Relaxed crystal structures

KCu2S3 (Cmcm), relaxed in r2SCAN+rVV10:
{"group": "Cmcm", "cell": {"a": 6.869, "b": 13.526, "c": 5.235}, "sites": [["K", "4c", 0, 0.2271, 0.25], ["Cu", "8e", 0.3088, 0, 0], ["S", "4c", 0, 0.6054, 0.25], ["S", "8g", 0.1524, 0.8882, 0.25]]}
